Relaxed structures from a DFT study of interstitial C at the intrinsic stacking fault on (111) in Pt (Fm-3m)

They can include metastable forms and reference structures, such as a clean host or a free molecule. Learned potentials proposed many of the starting structures, and made any amorphous part.

A guest at one site (CPt132), relaxed in r2SCAN:
133
Lattice="8.3613 -4.8274 0 0 9.6548 0 0 0 25.1164" pbc="T T T"
Pt 5.574 -3.217 2.231
Pt 1.394 -0.803 2.228
Pt 4.181 -0.803 2.232
Pt 6.968 -0.804 2.232
Pt 0.001 1.61 2.228
Pt 2.789 1.611 2.231
Pt 5.576 1.61 2.232
Pt 1.395 4.023 2.232
Pt 4.182 4.025 2.232
Pt 6.969 4.024 2.228
Pt 0.001 6.437 2.231
Pt 2.787 6.437 2.232
Pt 6.967 -4.021 4.499
Pt 2.781 -1.604 4.498
Pt 5.571 -1.607 4.503
Pt 1.396 0.806 4.499
Pt 4.185 0.809 4.503
Pt 6.97 0.801 4.503
Pt 0.001 3.211 4.498
Pt 2.792 3.22 4.503
Pt 5.583 3.224 4.498
Pt 1.393 5.629 4.503
Pt 4.179 5.636 4.503
Pt 0.001 8.045 4.499
Pt 4.165 -2.403 6.763
Pt 6.96 -2.414 6.766
Pt 0.001 0.001 6.762
Pt 2.791 0.01 6.766
Pt 5.575 0.001 6.775
Pt 1.403 2.413 6.766
Pt 4.198 2.424 6.763
Pt 6.975 2.408 6.766
Pt 0.001 4.809 6.763
Pt 2.788 4.828 6.775
Pt 5.572 4.837 6.766
Pt 1.389 7.235 6.766
Pt 5.566 -3.212 9.029
Pt 1.396 -0.805 9.018
Pt 4.18 -0.802 9.037
Pt 6.968 -0.806 9.037
Pt 0.001 1.612 9.018
Pt 2.798 1.616 9.029
Pt 5.577 1.611 9.037
Pt 1.395 4.022 9.037
Pt 4.183 4.026 9.037
Pt 6.967 4.023 9.018
Pt 0.001 6.427 9.029
Pt 2.786 6.438 9.037
Pt 6.911 -3.989 11.31
Pt 2.825 -1.629 11.333
Pt 5.579 -1.597 11.346
Pt 1.452 0.839 11.31
Pt 4.189 0.797 11.346
Pt 6.958 0.803 11.346
Pt 2.785 3.23 11.346
Pt 5.538 3.198 11.333
Pt 0.001 3.262 11.333
Pt 1.406 5.631 11.346
Pt 4.174 5.624 11.346
Pt 0.001 7.98 11.31
C 0.001 0.001 12.52
Pt 5.538 -3.196 13.706
Pt 1.452 -0.837 13.729
Pt 4.189 -0.795 13.693
Pt 6.958 -0.801 13.693
Pt 2.825 1.631 13.706
Pt 5.579 1.599 13.693
Pt 0.001 1.676 13.729
Pt 1.406 4.026 13.693
Pt 4.174 4.032 13.693
Pt 6.911 3.991 13.729
Pt 0.001 6.395 13.706
Pt 2.785 6.427 13.693
Pt 6.967 -4.021 16.021
Pt 2.798 -1.614 16.01
Pt 5.577 -1.609 16.003
Pt 1.396 0.807 16.021
Pt 4.18 0.804 16.003
Pt 6.968 0.808 16.003
Pt 0.001 3.23 16.01
Pt 2.786 3.219 16.003
Pt 5.566 3.214 16.01
Pt 1.395 5.635 16.003
Pt 4.183 5.631 16.003
Pt 0.001 8.045 16.021
Pt 4.198 -2.422 18.276
Pt 6.975 -2.406 18.273
Pt 0.001 0.001 18.277
Pt 2.791 -0.008 18.273
Pt 5.575 0.001 18.264
Pt 1.389 2.422 18.273
Pt 4.165 2.405 18.276
Pt 6.96 2.416 18.273
Pt 0.001 4.848 18.276
Pt 2.788 4.828 18.264
Pt 5.572 4.82 18.273
Pt 1.403 7.244 18.273
Pt 5.583 -3.221 20.541
Pt 1.396 -0.804 20.54
Pt 4.185 -0.807 20.536
Pt 6.97 -0.799 20.536
Pt 0.001 1.612 20.54
Pt 2.781 1.606 20.541
Pt 5.571 1.609 20.536
Pt 1.393 4.028 20.536
Pt 4.179 4.021 20.536
Pt 6.967 4.023 20.54
Pt 0.001 6.446 20.541
Pt 2.792 6.436 20.536
Pt 6.969 -4.022 22.811
Pt 2.789 -1.609 22.808
Pt 5.576 -1.608 22.807
Pt 1.394 0.805 22.811
Pt 4.181 0.805 22.807
Pt 6.968 0.806 22.807
Pt 0.001 3.22 22.808
Pt 2.787 3.219 22.807
Pt 5.574 3.219 22.808
Pt 1.395 5.634 22.807
Pt 4.182 5.632 22.807
Pt 0.001 8.047 22.811
Pt 4.182 -2.413 25.078
Pt 6.968 -2.412 25.078
Pt 0.001 0.001 25.078
Pt 2.789 0.001 25.078
Pt 5.575 0.001 25.078
Pt 1.395 2.415 25.078
Pt 4.182 2.415 25.078
Pt 6.968 2.414 25.078
Pt 0.001 4.828 25.078
Pt 2.788 4.828 25.078
Pt 5.574 4.828 25.078
Pt 1.395 7.242 25.078

A guest at one site (CPt132), relaxed in r2SCAN:
133
Lattice="8.3613 -4.8274 0 0 9.6548 0 0 0 25.1164" pbc="T T T"
Pt 5.573 -3.216 2.222
Pt 1.393 -0.803 2.221
Pt 4.179 -0.801 2.224
Pt 6.968 -0.806 2.224
Pt 0 1.61 2.221
Pt 2.789 1.612 2.222
Pt 5.577 1.612 2.224
Pt 1.394 4.021 2.224
Pt 4.183 4.026 2.224
Pt 6.969 4.025 2.221
Pt 0 6.436 2.222
Pt 2.785 6.439 2.224
Pt 6.962 -4.018 4.487
Pt 2.78 -1.603 4.495
Pt 5.565 -1.604 4.494
Pt 1.4 0.81 4.487
Pt 4.189 0.813 4.494
Pt 6.97 0.796 4.494
Pt 0 3.211 4.495
Pt 2.797 3.223 4.494
Pt 5.582 3.224 4.495
Pt 1.392 5.623 4.494
Pt 4.173 5.64 4.494
Pt 0 8.04 4.487
Pt 0 0.001 6.733
Pt 4.171 -2.407 6.764
Pt 6.958 -2.41 6.756
Pt 2.794 0.009 6.756
Pt 5.575 0.001 6.771
Pt 1.404 2.417 6.756
Pt 4.191 2.421 6.764
Pt 6.971 2.405 6.756
Pt 0 4.818 6.764
Pt 2.787 4.829 6.771
Pt 5.568 4.836 6.756
Pt 1.391 7.233 6.756
Pt 5.548 -3.201 9.032
Pt 1.435 -0.827 9.015
Pt 4.187 -0.8 9.044
Pt 6.962 -0.799 9.044
Pt 2.814 1.626 9.032
Pt 5.574 1.604 9.044
Pt 0 1.658 9.015
Pt 1.4 4.028 9.044
Pt 4.175 4.027 9.044
Pt 6.927 4 9.015
Pt 0 6.407 9.032
Pt 2.788 6.431 9.044
C 0 0.001 10.268
Pt 6.899 -3.982 11.417
Pt 2.829 -1.632 11.373
Pt 5.578 -1.594 11.358
Pt 1.463 0.846 11.417
Pt 4.192 0.796 11.358
Pt 6.954 0.802 11.358
Pt 2.784 3.234 11.358
Pt 5.533 3.196 11.373
Pt 0 3.267 11.373
Pt 1.408 5.629 11.358
Pt 4.17 5.623 11.358
Pt 0 7.967 11.417
Pt 5.549 -3.202 13.713
Pt 1.393 -0.802 13.726
Pt 4.171 -0.792 13.702
Pt 6.963 -0.817 13.702
Pt 0 1.609 13.726
Pt 2.813 1.625 13.713
Pt 5.589 1.613 13.702
Pt 1.399 4.01 13.702
Pt 4.191 4.036 13.702
Pt 6.969 4.025 13.726
Pt 0 6.409 13.713
Pt 2.773 6.44 13.702
Pt 6.964 -4.019 16.007
Pt 2.789 -1.609 16.003
Pt 5.573 -1.604 16.005
Pt 1.398 0.808 16.007
Pt 4.185 0.805 16.005
Pt 6.965 0.803 16.005
Pt 0 3.222 16.003
Pt 2.789 3.223 16.005
Pt 5.573 3.219 16.003
Pt 1.397 5.63 16.005
Pt 4.177 5.632 16.005
Pt 0 8.043 16.007
Pt 4.181 -2.412 18.263
Pt 6.968 -2.412 18.265
Pt 0 0.001 18.265
Pt 2.788 0.001 18.265
Pt 5.575 0.001 18.269
Pt 1.394 2.415 18.265
Pt 4.181 2.415 18.263
Pt 6.968 2.415 18.265
Pt 0 4.829 18.263
Pt 2.787 4.829 18.269
Pt 5.574 4.829 18.265
Pt 1.394 7.243 18.265
Pt 5.575 -3.217 20.53
Pt 1.394 -0.803 20.53
Pt 4.181 -0.803 20.53
Pt 6.969 -0.803 20.53
Pt 0 1.61 20.53
Pt 2.787 1.611 20.53
Pt 5.574 1.611 20.53
Pt 1.393 4.024 20.53
Pt 4.181 4.024 20.53
Pt 6.968 4.024 20.53
Pt 0 6.438 20.53
Pt 2.788 6.438 20.53
Pt 6.968 -4.021 22.8
Pt 2.788 -1.608 22.8
Pt 5.575 -1.608 22.801
Pt 1.394 0.806 22.8
Pt 4.181 0.806 22.801
Pt 6.968 0.806 22.801
Pt 0 3.22 22.8
Pt 2.787 3.22 22.801
Pt 5.574 3.22 22.8
Pt 1.394 5.633 22.801
Pt 4.181 5.633 22.801
Pt 0 8.047 22.8
Pt 4.181 -2.412 25.071
Pt 6.968 -2.412 25.07
Pt 0 0.001 25.068
Pt 2.788 0.001 25.07
Pt 5.575 0.001 25.07
Pt 1.394 2.416 25.07
Pt 4.181 2.415 25.071
Pt 6.968 2.415 25.07
Pt 0 4.828 25.071
Pt 2.787 4.829 25.07
Pt 5.574 4.829 25.07
Pt 1.394 7.242 25.07

A guest at one site (CPt132), relaxed in r2SCAN:
133
Lattice="8.3613 -4.8274 0 0 9.6548 0 0 0 25.1164" pbc="T T T"
Pt 5.575 -3.217 2.23
Pt 1.395 -0.804 2.226
Pt 4.182 -0.804 2.226
Pt 6.968 -0.803 2.229
Pt 0 1.611 2.226
Pt 2.788 1.61 2.223
Pt 5.576 1.611 2.226
Pt 1.394 4.024 2.226
Pt 4.182 4.024 2.226
Pt 6.97 4.024 2.229
Pt 0.001 6.438 2.23
Pt 2.788 6.437 2.229
Pt 6.972 -4.018 4.499
Pt 5.571 -1.607 4.499
Pt 8.358 -1.605 4.495
Pt 1.395 0.806 4.488
Pt 4.181 0.806 4.488
Pt 6.966 0.809 4.499
Pt 2.788 3.219 4.488
Pt 5.58 3.222 4.495
Pt 1.393 5.629 4.499
Pt 4.183 5.629 4.499
Pt 0.006 8.048 4.499
Pt 2.788 8.042 4.495
Pt 2.788 -0.002 6.748
Pt 1.392 2.416 6.748
Pt 4.184 2.416 6.748
Pt 6.961 -2.402 6.763
Pt 0.011 0.007 6.762
Pt 5.565 0.007 6.762
Pt 8.349 0.003 6.763
Pt 6.977 2.425 6.763
Pt 2.788 4.817 6.762
Pt 5.588 4.831 6.763
Pt 1.399 7.23 6.763
Pt 4.177 7.23 6.763
Pt 5.575 -3.217 9.029
Pt 8.35 -3.201 9.012
Pt 4.174 -0.823 9.012
Pt 6.955 -0.796 9.036
Pt 2.788 1.61 9.006
Pt 5.588 1.627 9.012
Pt 1.374 4.026 9.012
Pt 4.202 4.026 9.012
Pt 6.983 4.032 9.036
Pt 0.001 6.438 9.029
Pt 2.788 6.422 9.036
Pt 1.403 8.832 9.012
Pt 2.788 -1.58 11.349
Pt 5.649 -1.647 11.347
Pt 1.232 0.712 11.29
Pt 4.344 0.712 11.29
Pt 7.039 0.762 11.347
Pt 0.026 3.205 11.349
Pt 5.551 3.205 11.349
Pt 8.289 3.18 11.347
Pt 2.788 3.407 11.29
Pt 6.898 5.589 11.347
Pt 1.397 5.716 11.347
Pt 4.179 5.716 11.347
C 2.788 1.61 11.979
Pt 5.575 -3.217 13.69
Pt 8.355 -3.207 13.7
Pt 4.177 -0.815 13.7
Pt 6.956 -0.796 13.694
Pt 5.583 1.62 13.7
Pt 1.382 4.026 13.7
Pt 4.195 4.026 13.7
Pt 6.981 4.031 13.694
Pt 0.001 6.438 13.69
Pt 2.788 6.423 13.694
Pt 1.4 8.839 13.7
Pt 2.788 1.61 13.895
Pt 2.788 -1.6 16.003
Pt 5.586 -1.612 15.998
Pt 6.977 0.798 15.998
Pt 0.008 3.215 16.003
Pt 5.568 3.215 16.003
Pt 8.352 3.216 15.998
Pt 1.397 5.644 15.998
Pt 4.18 5.644 15.998
Pt 6.96 5.626 15.998
Pt 1.369 0.791 16.057
Pt 4.207 0.791 16.057
Pt 2.788 3.249 16.057
Pt 4.186 -2.402 18.265
Pt 6.975 -2.422 18.265
Pt 2.788 0.001 18.289
Pt 5.597 -0.011 18.287
Pt 1.395 2.415 18.289
Pt 4.182 2.415 18.289
Pt 6.962 2.406 18.265
Pt 0.012 4.827 18.265
Pt 5.564 4.827 18.265
Pt 8.341 4.816 18.287
Pt 2.788 4.853 18.287
Pt 1.39 7.252 18.265
Pt 5.575 -3.217 20.533
Pt 1.39 -0.803 20.541
Pt 4.186 -0.803 20.541
Pt 6.979 -0.81 20.54
Pt -0.001 1.606 20.541
Pt 5.577 1.606 20.541
Pt 1.397 4.028 20.541
Pt 4.179 4.028 20.541
Pt 6.958 4.018 20.54
Pt 0.001 6.438 20.533
Pt 2.788 6.45 20.54
Pt 2.788 1.61 20.55
Pt 6.968 -4.022 22.807
Pt 2.788 -1.607 22.808
Pt 5.576 -1.609 22.807
Pt 1.394 0.805 22.811
Pt 4.183 0.805 22.811
Pt 6.97 0.805 22.807
Pt 0.002 3.219 22.808
Pt 2.788 3.22 22.811
Pt 5.574 3.219 22.808
Pt 1.394 5.634 22.807
Pt 4.182 5.634 22.807
Pt 0 8.046 22.807
Pt 4.182 -2.412 25.076
Pt 6.969 -2.413 25.076
Pt 0 0.001 25.075
Pt 2.788 0 25.076
Pt 5.576 0.001 25.075
Pt 1.394 2.415 25.076
Pt 4.182 2.415 25.076
Pt 6.969 2.414 25.076
Pt 0.001 4.829 25.076
Pt 2.788 4.829 25.075
Pt 5.575 4.829 25.076
Pt 1.394 7.242 25.076

A guest at one site (CPt132), relaxed in r2SCAN:
133
Lattice="8.3613 -4.8274 0 0 9.6548 0 0 0 25.1164" pbc="T T T"
Pt 5.567 -3.209 2.217
Pt 8.356 -3.213 2.209
Pt 4.174 -0.798 2.218
Pt 6.958 -0.799 2.217
Pt 2.794 1.615 2.209
Pt 5.583 1.618 2.217
Pt 1.394 4.016 2.218
Pt 4.191 4.028 2.217
Pt 6.976 4.029 2.218
Pt 0.003 6.428 2.217
Pt 2.786 6.428 2.217
Pt 1.394 8.845 2.209
Pt 6.959 -4.01 4.483
Pt 5.562 -1.6 4.494
Pt 8.348 -1.604 4.483
Pt 1.394 0.806 4.456
Pt 4.191 0.817 4.483
Pt 6.968 0.806 4.5
Pt 2.802 3.223 4.483
Pt 5.588 3.227 4.494
Pt 1.394 5.619 4.494
Pt 4.181 5.634 4.5
Pt 0.005 8.034 4.483
Pt 2.784 8.034 4.483
Pt 2.836 -0.026 6.737
Pt 1.394 2.471 6.737
Pt 8.314 4.802 6.737
Pt 6.941 -2.396 6.771
Pt 5.583 0.005 6.779
Pt 8.355 0.007 6.779
Pt 4.209 2.432 6.771
Pt 6.968 2.407 6.779
Pt 2.795 4.834 6.779
Pt 5.567 4.833 6.779
Pt 1.394 7.211 6.771
Pt 4.182 7.234 6.779
C 1.394 0.806 7.942
Pt 8.31 -3.187 9.12
Pt 4.211 -0.82 9.074
Pt 6.967 -0.793 9.062
Pt 2.84 1.641 9.12
Pt 5.584 1.607 9.062
Pt 8.354 1.605 9.062
Pt 4.182 4.035 9.062
Pt 6.939 4.008 9.074
Pt 1.394 4.059 9.074
Pt 2.796 6.432 9.062
Pt 5.566 6.434 9.062
Pt 1.394 8.792 9.12
Pt 2.807 -1.609 11.392
Pt 5.594 -1.619 11.375
Pt 1.394 0.806 11.418
Pt 4.193 0.791 11.392
Pt 6.968 0.806 11.37
Pt 0.009 3.238 11.392
Pt 2.78 3.238 11.392
Pt 5.555 3.209 11.375
Pt 8.343 3.218 11.392
Pt 4.181 5.634 11.37
Pt 6.957 5.618 11.392
Pt 1.394 5.656 11.375
Pt 5.569 -3.211 13.708
Pt 8.357 -3.213 13.711
Pt 4.178 -0.801 13.709
Pt 6.961 -0.8 13.708
Pt 2.793 1.614 13.711
Pt 5.581 1.616 13.708
Pt 1.394 4.021 13.709
Pt 4.189 4.027 13.708
Pt 6.972 4.027 13.709
Pt 0.002 6.43 13.708
Pt 2.786 6.43 13.708
Pt 1.394 8.846 13.711
Pt 6.967 -4.019 16
Pt 2.786 -1.609 16
Pt 5.571 -1.605 16
Pt 8.359 -1.607 16
Pt 1.394 0.806 15.997
Pt 4.183 0.809 16
Pt 6.968 0.806 15.999
Pt 2.79 3.22 16
Pt 5.579 3.222 16
Pt 1.394 5.63 16
Pt 4.181 5.634 15.999
Pt 0.002 8.045 16
Pt 4.181 -2.412 18.259
Pt 6.968 -2.412 18.259
Pt 0.001 0.002 18.258
Pt 2.787 0.002 18.258
Pt 5.575 0.002 18.259
Pt 1.394 2.415 18.258
Pt 4.182 2.416 18.259
Pt 6.969 2.416 18.259
Pt 0.001 4.829 18.259
Pt 2.788 4.829 18.259
Pt 5.575 4.83 18.259
Pt 1.394 7.243 18.259
Pt 5.575 -3.216 20.524
Pt 1.394 -0.802 20.523
Pt 4.182 -0.803 20.524
Pt 6.969 -0.803 20.524
Pt 0.001 1.611 20.523
Pt 2.788 1.611 20.523
Pt 5.575 1.611 20.524
Pt 1.394 4.025 20.524
Pt 4.181 4.025 20.524
Pt 6.968 4.025 20.524
Pt 0.001 6.438 20.524
Pt 2.788 6.438 20.524
Pt 6.968 -4.021 22.793
Pt 2.788 -1.608 22.793
Pt 5.575 -1.607 22.795
Pt 1.394 0.806 22.791
Pt 4.182 0.806 22.793
Pt 6.968 0.806 22.794
Pt 0 3.221 22.793
Pt 2.788 3.221 22.793
Pt 5.575 3.22 22.795
Pt 1.394 5.634 22.795
Pt 4.181 5.634 22.794
Pt 0 8.047 22.793
Pt 4.179 -2.411 25.064
Pt 6.966 -2.41 25.062
Pt 0.001 0.002 25.06
Pt 2.787 0.002 25.06
Pt 5.573 0.004 25.064
Pt 1.394 2.415 25.06
Pt 4.184 2.417 25.062
Pt 6.971 2.417 25.064
Pt 0 4.827 25.064
Pt 2.788 4.827 25.064
Pt 5.577 4.831 25.064
Pt 1.394 7.24 25.062

A guest at one site (CPt132), relaxed in r2SCAN:
133
Lattice="8.3613 -4.8274 0 0 9.6548 0 0 0 25.1164" pbc="T T T"
C 1.393 0.805 1.107
Pt 8.311 -3.189 2.3
Pt 4.209 -0.821 2.265
Pt 6.966 -0.795 2.254
Pt 2.837 1.638 2.3
Pt 5.583 1.606 2.254
Pt 8.353 1.603 2.254
Pt 4.182 4.032 2.254
Pt 6.938 4.006 2.265
Pt 1.393 4.056 2.265
Pt 2.794 6.43 2.254
Pt 5.565 6.433 2.254
Pt 1.393 8.792 2.3
Pt 5.585 -1.615 4.545
Pt 6.967 0.805 4.54
Pt 5.563 3.212 4.545
Pt 1.393 5.644 4.545
Pt 4.18 5.632 4.54
Pt 2.799 -1.613 4.557
Pt 1.393 0.805 4.586
Pt 4.19 0.795 4.557
Pt 0.003 3.231 4.557
Pt 2.783 3.231 4.557
Pt 8.348 3.215 4.557
Pt 6.958 5.623 4.557
Pt 4.19 -2.417 6.818
Pt 6.974 -2.418 6.818
Pt 2.793 -0.004 6.827
Pt 5.582 -0.007 6.818
Pt 1.393 2.421 6.827
Pt 4.173 2.41 6.818
Pt 6.958 2.41 6.818
Pt 0.001 4.838 6.818
Pt 2.785 4.838 6.818
Pt 5.566 4.821 6.818
Pt 8.355 4.824 6.827
Pt 1.393 7.249 6.818
Pt 1.393 -0.804 9.083
Pt 4.184 -0.807 9.08
Pt 6.971 -0.806 9.077
Pt 0.001 1.609 9.083
Pt 2.786 1.609 9.083
Pt 5.571 1.607 9.077
Pt 8.36 1.613 9.077
Pt 1.393 4.027 9.08
Pt 4.177 4.022 9.077
Pt 6.964 4.021 9.08
Pt 2.787 6.44 9.077
Pt 5.577 6.434 9.077
Pt 2.788 -1.61 11.371
Pt 5.575 -1.61 11.369
Pt 1.393 0.805 11.374
Pt 4.181 0.804 11.371
Pt 6.967 0.805 11.369
Pt 0 3.219 11.371
Pt 2.787 3.219 11.371
Pt 5.573 3.218 11.369
Pt 8.36 3.218 11.371
Pt 1.393 5.633 11.369
Pt 4.18 5.632 11.369
Pt 6.966 5.631 11.371
Pt 5.573 -3.218 13.692
Pt 1.393 -0.805 13.692
Pt 4.179 -0.804 13.691
Pt 6.966 -0.804 13.692
Pt -0.001 1.609 13.692
Pt 2.787 1.609 13.692
Pt 5.575 1.61 13.692
Pt 1.393 4.022 13.691
Pt 4.181 4.023 13.692
Pt 6.968 4.023 13.691
Pt 0 6.436 13.692
Pt 2.787 6.436 13.692
Pt 6.967 -4.022 15.983
Pt 5.573 -1.608 15.984
Pt 8.36 -1.609 15.983
Pt 1.393 0.805 15.981
Pt 4.181 0.805 15.983
Pt 6.967 0.805 15.984
Pt 2.788 3.219 15.983
Pt 5.575 3.219 15.984
Pt 1.393 5.631 15.984
Pt 4.18 5.632 15.984
Pt 0 8.045 15.983
Pt 2.787 8.045 15.983
Pt 4.178 -2.413 18.244
Pt 6.965 -2.412 18.241
Pt 0 0 18.239
Pt 2.786 0 18.239
Pt 5.572 0.002 18.244
Pt 1.393 2.413 18.239
Pt 4.182 2.415 18.241
Pt 6.97 2.415 18.244
Pt -0.001 4.825 18.244
Pt 2.787 4.825 18.244
Pt 5.576 4.829 18.244
Pt 1.393 7.239 18.241
Pt 5.567 -3.212 20.509
Pt 8.355 -3.215 20.501
Pt 4.174 -0.801 20.51
Pt 6.959 -0.801 20.509
Pt 2.792 1.612 20.501
Pt 5.581 1.615 20.509
Pt 1.393 4.016 20.51
Pt 4.189 4.026 20.509
Pt 6.973 4.026 20.51
Pt 0.001 6.427 20.509
Pt 2.785 6.427 20.509
Pt 1.393 8.844 20.501
Pt 1.393 0.805 22.748
Pt 6.958 -4.014 22.775
Pt 5.563 -1.603 22.787
Pt 8.348 -1.606 22.775
Pt 4.19 0.814 22.775
Pt 6.967 0.805 22.792
Pt 2.799 3.222 22.775
Pt 5.585 3.224 22.787
Pt 1.393 5.62 22.787
Pt 4.18 5.632 22.792
Pt 0.003 8.033 22.775
Pt 2.783 8.033 22.775
Pt 2.838 -0.029 25.031
Pt 1.393 2.472 25.031
Pt 8.31 4.798 25.031
Pt 6.939 -2.397 25.066
Pt 5.583 0.003 25.077
Pt 8.354 0.007 25.077
Pt 4.209 2.43 25.066
Pt 6.965 2.404 25.077
Pt 2.794 4.834 25.077
Pt 5.565 4.831 25.077
Pt 1.393 7.208 25.066
Pt 4.182 7.231 25.077

A guest at one site (CPt132), relaxed in r2SCAN:
133
Lattice="8.3613 -4.8274 0 0 9.6548 0 0 0 25.1164" pbc="T T T"
C 2.787 1.608 0.559
Pt 8.352 -3.219 2.265
Pt 4.185 -0.814 2.265
Pt 6.963 -0.803 2.254
Pt 5.584 1.608 2.265
Pt 1.388 4.03 2.265
Pt 4.186 4.03 2.265
Pt 6.972 4.024 2.254
Pt 0 6.435 2.259
Pt 2.787 6.43 2.254
Pt 5.574 6.435 2.259
Pt 1.389 8.841 2.265
Pt 2.787 1.608 2.47
Pt 2.787 -1.602 4.541
Pt 5.585 -1.614 4.542
Pt 6.976 0.796 4.542
Pt 0.007 3.213 4.541
Pt 5.567 3.213 4.541
Pt 8.35 3.214 4.542
Pt 1.396 5.642 4.542
Pt 4.178 5.642 4.542
Pt 6.959 5.623 4.542
Pt 1.367 0.788 4.609
Pt 4.207 0.788 4.609
Pt 2.787 3.248 4.609
Pt 4.185 -2.405 6.812
Pt 6.974 -2.423 6.812
Pt 2.787 -0.003 6.841
Pt 5.596 -0.014 6.834
Pt 1.392 2.414 6.841
Pt 4.182 2.414 6.841
Pt 6.961 2.404 6.812
Pt 0.011 4.825 6.812
Pt 5.563 4.825 6.812
Pt 8.339 4.814 6.834
Pt 2.787 4.852 6.834
Pt 1.389 7.25 6.812
Pt 8.359 -3.224 9.084
Pt 4.186 -0.805 9.084
Pt 6.979 -0.812 9.081
Pt 2.787 1.608 9.096
Pt 5.577 1.603 9.084
Pt 1.397 4.027 9.084
Pt 4.177 4.027 9.084
Pt 6.956 4.015 9.081
Pt 0 6.435 9.074
Pt 2.787 6.448 9.081
Pt 5.574 6.435 9.074
Pt 1.388 8.85 9.084
Pt 2.787 -1.609 11.371
Pt 5.575 -1.611 11.37
Pt 1.393 0.803 11.377
Pt 4.181 0.803 11.377
Pt 6.969 0.803 11.37
Pt 0.001 3.217 11.371
Pt 2.787 3.218 11.377
Pt 5.573 3.217 11.371
Pt 8.36 3.216 11.37
Pt 1.393 5.632 11.37
Pt 4.181 5.632 11.37
Pt 6.966 5.63 11.37
Pt 8.36 -3.217 13.692
Pt 4.179 -0.808 13.692
Pt 6.965 -0.804 13.692
Pt 2.787 1.608 13.695
Pt 5.575 1.61 13.692
Pt 1.391 4.022 13.692
Pt 4.183 4.022 13.692
Pt 6.971 4.024 13.692
Pt 0 6.435 13.692
Pt 2.787 6.432 13.692
Pt 5.574 6.435 13.692
Pt 1.395 8.847 13.692
Pt 6.968 -4.023 15.983
Pt 5.573 -1.61 15.983
Pt 8.36 -1.609 15.982
Pt 1.394 0.804 15.98
Pt 4.18 0.804 15.98
Pt 6.967 0.805 15.983
Pt 2.787 3.217 15.98
Pt 5.576 3.218 15.982
Pt 1.393 5.63 15.983
Pt 4.181 5.63 15.983
Pt 0.001 8.045 15.983
Pt 2.787 8.043 15.982
Pt 6.964 -2.411 18.241
Pt 0.008 0.004 18.237
Pt 2.787 -0.002 18.239
Pt 5.566 0.004 18.237
Pt 8.356 0 18.241
Pt 1.392 2.413 18.239
Pt 4.182 2.413 18.239
Pt 6.971 2.416 18.241
Pt 2.787 4.817 18.237
Pt 5.579 4.828 18.241
Pt 1.395 7.235 18.241
Pt 4.179 7.235 18.241
Pt 8.359 -3.209 20.503
Pt 4.172 -0.812 20.503
Pt 6.941 -0.79 20.497
Pt 2.787 1.608 20.506
Pt 5.576 1.619 20.503
Pt 1.383 4.018 20.503
Pt 4.19 4.018 20.503
Pt 6.994 4.037 20.497
Pt 0 6.435 20.514
Pt 2.787 6.405 20.497
Pt 5.574 6.435 20.514
Pt 1.402 8.842 20.503
Pt 8.31 -1.581 22.748
Pt 5.625 3.247 22.748
Pt 2.787 7.986 22.748
Pt 6.988 -4.003 22.789
Pt 5.546 -1.603 22.789
Pt 1.398 0.806 22.775
Pt 4.176 0.806 22.775
Pt 6.948 0.824 22.789
Pt 2.787 3.212 22.775
Pt 1.386 5.603 22.789
Pt 4.188 5.603 22.789
Pt 0.028 8.052 22.789
Pt 2.787 -0.187 25.015
Pt 1.232 2.506 25.015
Pt 4.342 2.506 25.015
Pt 6.912 -2.387 25.077
Pt 0.016 0.008 25.08
Pt 5.558 0.008 25.08
Pt 8.31 0.033 25.077
Pt 7.023 2.44 25.077
Pt 2.787 4.808 25.08
Pt 5.625 4.86 25.077
Pt 1.39 7.179 25.077
Pt 4.184 7.179 25.077
